Relaxed structures from a DFT study of the etch step (*O)2SiF2 + CF4(g) → (*O)SiF3 + *OCF3 (CF4 breaking the Si-O back bond; once the site has reacted with 1 HF) on α-cristobalite SiO2(101) with 4.9 single silanols per nm²

They can include metastable forms, forms that only their symmetry keeps from distorting, and reference structures, such as a clean host or a free molecule. Many lattices were held, and may come from another functional. Learned potentials proposed many of the starting structures, and made any amorphous part.

A slab (1 C, 6 F, 16 H, 63 O and 32 Si atoms), relaxed in r2SCAN+rVV10 with the first 40 atoms held:
118
Lattice="12.8567 0 0 -2.0524 12.6918 0 0 0 25" pbc="T T F"
H 7.08 2.814 6
H 3.353 5.987 6
H -0.375 9.16 6
H 8.755 12.333 6
H 1.73 0.184 6.474
H 10.859 3.357 6.474
H 7.132 6.53 6.474
H 3.405 9.703 6.474
O 5.86 1.102 7.332
O 2.133 4.275 7.332
O 11.262 7.448 7.332
O 7.535 10.621 7.332
Si 6.589 2.542 7.355
Si 2.862 5.715 7.355
Si -0.866 8.888 7.355
Si 8.264 12.061 7.355
Si 2.254 0.295 7.843
O 9.267 0.518 7.774
Si 11.383 3.467 7.843
O 5.539 3.691 7.774
Si 7.656 6.64 7.843
O 1.812 6.864 7.774
Si 3.929 9.813 7.843
O 10.941 10.037 7.774
O 0 2.816 7.898
O 9.129 5.989 7.898
O 5.402 9.162 7.898
O 1.675 12.335 7.898
Si 5.232 0.017 8.345
O 2.383 1.84 8.29
Si 1.505 3.19 8.345
O 11.512 5.013 8.29
Si 10.634 6.363 8.345
O 7.785 8.186 8.29
Si 6.907 9.536 8.345
O 4.058 11.358 8.29
O 7.806 2.577 8.414
O 4.078 5.75 8.414
O 0.351 8.923 8.414
O 9.481 12.096 8.414
Si 1.651 8.063 8.849
Si 10.777 11.238 8.847
Si 9.1 1.715 8.854
O 10.408 2.668 8.87
Si 5.377 4.891 8.858
O 6.684 5.842 8.865
O 2.952 9.021 8.868
O -0.772 12.188 8.868
O 1.57 3.961 9.753
O 10.683 7.011 9.82
O 6.903 10.172 9.827
O 5.239 0.612 9.865
O 1.447 7.466 10.336
O 10.543 10.656 10.334
O 8.901 1.145 10.368
O 5.201 4.301 10.358
O 0.561 2.083 11.162
Si 1.017 3.632 11.216
O 9.289 5.284 11.205
O 5.702 8.276 11.209
Si 4.517 0.4 11.29
Si 10.045 6.717 11.267
Si 6.286 9.797 11.271
O 1.741 11.648 11.3
O 3.469 1.602 11.574
O -0.162 4.659 11.612
O 9.005 7.887 11.641
O 5.108 10.85 11.613
O 11.204 0.896 11.654
Si 9.681 1.361 11.76
Si 11.1 10.782 11.846
Si 5.747 4.414 11.884
Si 1.984 7.61 11.855
O 7.241 3.825 12.031
O 3.473 7.016 12
O -0.306 10.078 11.954
Si -0.164 1.097 12.223
O 9.646 2.889 12.254
O 2.22 3.841 12.273
Si 8.766 4.242 12.335
O 2.078 9.169 12.289
Si 1.199 10.52 12.33
O -1.526 12.331 12.264
O 5.807 5.941 12.385
O 11.223 6.72 12.376
Si 5.014 7.348 12.351
O 7.473 9.904 12.371
O 5.585 0.508 12.525
H 4.787 10.802 12.522
Si 3.353 2.777 12.7
Si -0.34 5.82 12.74
O 4.779 3.523 12.836
O 0.963 6.781 12.805
Si 8.778 9.038 12.762
O 10.076 10.008 12.823
O 9.008 0.36 12.904
O -0.115 1.823 13.681
O 8.932 4.932 13.801
O 5.083 8.1 13.787
O 1.331 11.225 13.792
F 8.731 12.179 13.964
C 9.596 0.114 14.086
Si 5.93 0.318 14.059
H 0.774 1.842 14.076
O 2.78 2.189 14.105
H 9.818 4.874 14.187
O -0.688 5.111 14.164
H 5.957 8.238 14.175
O 8.444 8.351 14.198
H -0.398 4.196 14.268
H 8.743 7.444 14.332
F 4.3 11.519 14.327
F 7.028 1.333 14.511
H 3.31 1.551 14.598
H 1.335 10.661 14.569
F 9.824 1.24 14.785
F 6.773 12.008 14.825
F 4.738 0.606 15.062

A slab (1 C, 6 F, 16 H, 63 O and 32 Si atoms), relaxed in r2SCAN+rVV10 with the first 40 atoms held:
118
Lattice="12.8567 0 0 -2.0524 12.6918 0 0 0 25" pbc="T T F"
H 7.08 2.814 6
H 3.353 5.987 6
H -0.375 9.16 6
H 8.755 12.333 6
H 1.73 0.184 6.474
H 10.859 3.357 6.474
H 7.132 6.53 6.474
H 3.405 9.703 6.474
O 5.86 1.102 7.332
O 2.133 4.275 7.332
O 11.262 7.448 7.332
O 7.535 10.621 7.332
Si 6.589 2.542 7.355
Si 2.862 5.715 7.355
Si -0.866 8.888 7.355
Si 8.264 12.061 7.355
Si 2.254 0.295 7.843
O 9.267 0.518 7.774
Si 11.383 3.467 7.843
O 5.539 3.691 7.774
Si 7.656 6.64 7.843
O 1.812 6.864 7.774
Si 3.929 9.813 7.843
O 10.941 10.037 7.774
O 0 2.816 7.898
O 9.129 5.989 7.898
O 5.402 9.162 7.898
O 1.675 12.335 7.898
Si 5.232 0.017 8.345
O 2.383 1.84 8.29
Si 1.505 3.19 8.345
O 11.512 5.013 8.29
Si 10.634 6.363 8.345
O 7.785 8.186 8.29
Si 6.907 9.536 8.345
O 4.058 11.358 8.29
O 7.806 2.577 8.414
O 4.078 5.75 8.414
O 0.351 8.923 8.414
O 9.481 12.096 8.414
Si 9.104 1.718 8.849
Si 10.775 11.238 8.848
O 10.41 2.67 8.871
Si 5.377 4.891 8.86
O 6.682 5.843 8.865
Si 1.65 8.062 8.853
O 2.95 9.025 8.866
O -0.77 12.188 8.868
O 1.547 3.957 9.752
O 10.675 7.023 9.814
O 6.974 10.157 9.825
O 5.197 0.596 9.88
O 1.46 7.456 10.337
O 10.531 10.673 10.336
O 8.909 1.143 10.359
O 5.211 4.296 10.36
O 0.559 2.087 11.201
Si 1.011 3.638 11.224
O 9.295 5.302 11.209
Si 10.039 6.741 11.265
O 5.607 8.436 11.274
Si 6.31 9.893 11.275
Si 4.576 0.421 11.356
O -0.171 4.658 11.631
O 8.995 7.908 11.642
O 5.167 10.987 11.569
O 1.836 11.681 11.551
O 11.188 0.877 11.707
Si 9.665 1.366 11.77
O 3.569 1.621 11.752
Si -1.731 10.793 11.835
H 5.456 11.888 11.755
Si 5.769 4.485 11.877
Si 1.996 7.599 11.86
O -0.269 10.115 11.869
O 3.482 6.993 12.013
O 7.246 3.859 12.051
O 9.646 2.899 12.249
O 2.239 3.875 12.238
Si -0.172 1.094 12.253
Si 8.777 4.262 12.343
O 5.875 6.038 12.277
O 2.105 9.154 12.285
O -1.516 12.339 12.274
O 5.871 0.585 12.415
O 11.226 6.748 12.365
Si 5.004 7.401 12.371
O 7.514 9.985 12.365
Si 1.196 10.475 12.439
Si -0.349 5.837 12.742
Si 3.384 2.881 12.776
O 0.967 6.775 12.806
Si 8.795 9.073 12.757
O 10.119 10.003 12.818
O 8.944 0.395 12.873
O 4.787 3.669 12.882
C 5.85 0.311 13.712
O -0.148 1.815 13.715
O 8.96 4.939 13.811
O 5.061 8.032 13.859
O 1.056 10.91 13.992
F 4.007 11.709 13.981
H 0.731 1.866 14.126
O 2.755 2.435 14.214
H 9.857 4.912 14.174
O -0.729 5.149 14.169
H 5.924 8.275 14.216
O 8.425 8.408 14.192
F 4.649 0.606 14.294
H -0.397 4.256 14.32
F 8.867 12.097 14.296
Si 7.388 12.621 14.333
F 6.761 1.034 14.37
H 8.751 7.519 14.368
H 1.781 10.691 14.582
H 3.287 1.89 14.796
F 6.491 11.473 14.896
F 9.406 1.14 15.33

A slab (1 C, 6 F, 16 H, 63 O and 32 Si atoms), relaxed in r2SCAN+rVV10 with the first 40 atoms held:
118
Lattice="12.8567 0 0 -2.0524 12.6918 0 0 0 25" pbc="T T F"
H 7.08 2.814 6
H 3.353 5.987 6
H -0.375 9.16 6
H 8.755 12.333 6
H 1.73 0.184 6.474
H 10.859 3.357 6.474
H 7.132 6.53 6.474
H 3.405 9.703 6.474
O 5.86 1.102 7.332
O 2.133 4.275 7.332
O 11.262 7.448 7.332
O 7.535 10.621 7.332
Si 6.589 2.542 7.355
Si 2.862 5.715 7.355
Si -0.866 8.888 7.355
Si 8.264 12.061 7.355
Si 2.254 0.294 7.843
O 9.266 0.518 7.774
Si 11.383 3.467 7.843
O 5.539 3.691 7.774
Si 7.656 6.64 7.843
O 1.812 6.864 7.774
Si 3.929 9.813 7.843
O 10.942 10.037 7.774
O 0 2.816 7.898
O 9.129 5.989 7.898
O 5.402 9.162 7.898
O 1.675 12.335 7.898
Si 5.232 0.017 8.345
O 2.383 1.84 8.29
Si 1.505 3.19 8.345
O 11.512 5.013 8.29
Si 10.634 6.363 8.345
O 7.785 8.186 8.29
Si 6.907 9.536 8.345
O 4.058 11.358 8.29
O 7.806 2.577 8.414
O 4.078 5.75 8.414
O 0.351 8.923 8.414
O 9.48 12.096 8.414
Si 9.102 1.718 8.848
Si 10.776 11.237 8.849
O 10.409 2.669 8.873
Si 5.377 4.891 8.858
O 6.682 5.843 8.866
Si 1.65 8.062 8.85
O 2.951 9.023 8.868
O -0.774 12.191 8.867
O 1.548 3.97 9.748
O 10.677 7.021 9.815
O 6.945 10.156 9.829
O 5.243 0.601 9.876
O 1.452 7.455 10.334
O 10.541 10.659 10.334
O 8.905 1.149 10.366
O 5.204 4.29 10.353
O 0.592 2.098 11.199
Si 1.021 3.656 11.224
O 9.275 5.306 11.197
Si 4.52 0.4 11.308
Si 10.027 6.74 11.259
O 5.569 8.414 11.264
Si 6.271 9.872 11.275
O 1.691 11.676 11.296
O 3.523 1.638 11.618
O -0.166 4.669 11.636
O 8.987 7.912 11.626
O 5.123 10.963 11.59
O 11.218 0.931 11.655
Si 9.699 1.397 11.748
H 5.415 11.876 11.685
Si 11.099 10.785 11.847
Si 5.752 4.463 11.873
Si 1.974 7.616 11.859
O 7.237 3.855 12.046
O 3.45 7.001 12.039
O -0.312 10.077 11.957
Si -0.15 1.107 12.242
O 2.243 3.892 12.248
O 9.641 2.915 12.25
Si 8.762 4.272 12.339
O 5.834 6.013 12.288
O 2.078 9.18 12.261
Si 1.195 10.525 12.326
O -1.528 12.335 12.262
O 11.202 6.739 12.371
Si 4.982 7.387 12.378
O 7.467 9.944 12.368
O 5.609 0.435 12.534
Si 3.37 2.838 12.714
Si -0.361 5.847 12.746
O 8.988 0.365 12.844
O 0.938 6.808 12.81
Si 8.762 9.06 12.754
O 10.068 10.018 12.822
O 4.783 3.607 12.858
O -0.121 1.805 13.71
O 8.944 4.96 13.802
O 1.327 11.207 13.799
O 5.064 8.021 13.862
F 8.697 12.171 13.92
C 9.546 0.069 14.039
Si 5.869 0.241 14.094
H 0.771 1.864 14.096
O 2.767 2.279 14.117
H 9.837 4.917 14.175
O -0.733 5.168 14.18
H 5.933 8.258 14.209
O 8.418 8.368 14.184
H 8.716 7.462 14.321
H -0.36 4.299 14.365
F 6.994 1.232 14.544
H 1.498 10.625 14.544
F 4.166 11.461 14.477
H 3.289 1.641 14.62
F 6.716 11.914 14.704
F 9.727 1.168 14.788
F 4.649 0.647 15.023
